Relaxed structures from a DFT study of the gas-phase reaction HfCl4 + Si(NH2)(OSiH3)3 → Hf(NH2)Cl3 + SiCl(OSiH3)3; second reactant: a molecular model of an amino group on oxide, surface modeled: silicon oxynitride

They can include metastable forms and fragments. Learned potentials proposed many of the starting structures.

A free molecule (3 Cl, 2 H, 1 Hf and 1 N atoms, singlet), relaxed in ωB97X-D3(BJ):
7
pbc="F F F"
Hf 0.539 0.376 -0.283
Cl 1.641 -0.962 -1.855
Cl 1.953 0.953 1.479
Cl -0.361 2.226 -1.391
N -0.966 -0.659 0.522
H -0.986 -1.003 1.475
H -1.821 -0.93 0.052
